Relaxed point defects in Lu2Te3 (R-3)

Each is one defect in a periodic cell, named by the atoms that it adds and removes. Nearby atoms may have rearranged, and its site needn't be the most stable one. Unless it was free, the lattice is the bulk crystal's, which may come from another functional.

One interstitial Lu atom (Lu21Te30, charge +3), relaxed in r2SCAN+rVV10:
51
Lattice="0 -8.5164 -7.0382 11.0632 -6.3873 0 -3.6877 -10.6456 7.0382" pbc="T T T"
Lu 7.348 -12.788 -6.927
Te 8.625 -14.916 -5.285
Te 4.854 -12.779 -5.313
Te 1.232 -10.607 -5.339
Lu 3.6 -10.691 -3.553
Lu 7.394 -17.003 -3.488
Te 6.165 -19.126 -1.802
Te 2.411 -17.031 -1.802
Te -1.136 -14.871 -1.814
Te 2.433 -12.714 -1.783
Te 9.816 -12.733 -1.805
Te -1.242 -10.703 -1.782
Te 6.125 -10.662 -1.791
Te 2.514 -8.525 -1.808
Te 9.846 -8.518 -1.8
Te 6.126 -6.378 -1.807
Te 2.412 -4.35 -1.772
Te 6.2 -14.914 -1.748
Lu 7.474 -21.264 -0.198
Lu 3.683 -19.151 -0.242
Lu 3.669 -14.853 -0.203
Lu 0.005 -8.529 -0.177
Lu 7.387 -25.49 -0.013
Lu 0.005 -12.762 0.007
Lu 7.43 -12.817 -0.004
Lu 7.376 -8.526 0.022
Lu 3.63 -6.436 0.02
Lu -0.013 -16.957 0.088
Lu 7.446 -17.048 0.112
Lu 3.622 -10.616 0.14
Lu -0.016 -4.33 0.146
Te 4.963 -21.227 1.692
Te 1.242 -19.214 1.7
Te -2.5 -17.022 1.736
Te 4.864 -17.041 1.724
Te 1.294 -14.86 1.743
Te 8.641 -14.877 1.742
Te 4.955 -12.803 1.697
Te -2.434 -12.822 1.767
Te 1.169 -10.638 1.76
Te 8.554 -10.648 1.773
Te 4.944 -8.486 1.772
Te 1.232 -6.456 1.758
Lu 3.671 -19.175 3.477
Lu -3.623 -14.947 3.498
Lu 3.718 -14.807 3.482
Lu -0.026 -8.537 3.495
Te 2.45 -12.816 5.242
Te 6.092 -14.906 5.293
Te -1.243 -10.599 5.287
Lu -0.058 -12.841 6.837

One Lu vacancy (Lu19Te30, charge -3), relaxed in r2SCAN+rVV10:
49
Lattice="0 -8.5164 -7.0382 11.0632 -6.3873 0 -3.6877 -10.6456 7.0382" pbc="T T T"
Lu 7.374 -12.76 -6.891
Te 8.636 -14.962 -5.311
Te 4.855 -12.734 -5.301
Te 1.263 -10.614 -5.271
Lu 7.396 -17.041 -3.517
Lu 11.06 -10.671 -3.538
Lu 3.692 -10.623 -3.502
Te 2.424 -17.093 -1.8
Te -1.155 -14.869 -1.792
Te 6.179 -14.917 -1.796
Te 2.456 -12.76 -1.792
Te 2.428 -4.289 -1.777
Te 6.149 -19.082 -1.731
Te 9.854 -12.755 -1.744
Te 6.095 -10.716 -1.721
Te -1.265 -10.633 -1.732
Te 9.897 -8.557 -1.745
Te 2.47 -8.537 -1.739
Te 6.121 -6.332 -1.741
Lu 7.479 -21.258 -0.175
Lu 3.654 -14.989 -0.18
Lu 7.379 -8.535 -0.159
Lu -0.005 -17.01 -0.087
Lu 3.662 -19.087 -0.028
Lu 7.407 -12.855 0.018
Lu 0.001 -12.775 -0.003
Lu 3.616 -6.383 0.03
Lu 0.005 -8.536 0.082
Lu 7.412 -16.947 0.173
Lu 3.589 -10.68 0.158
Lu 0.044 -4.329 0.169
Te 4.976 -21.224 1.713
Te 1.211 -19.185 1.734
Te -2.473 -17.012 1.73
Te 1.268 -14.916 1.726
Te 4.918 -12.854 1.72
Te 8.547 -10.644 1.744
Te 4.974 -8.494 1.721
Te 4.886 -17.02 1.788
Te 8.642 -14.845 1.796
Te -2.457 -12.793 1.784
Te 1.162 -10.678 1.78
Te 1.262 -6.439 1.788
Lu 3.669 -14.894 3.505
Te -1.253 -10.591 5.24
Te 6.092 -14.925 5.301
Te 2.517 -12.777 5.283
Lu -0.041 -12.705 6.859
Lu -3.612 -10.649 6.991
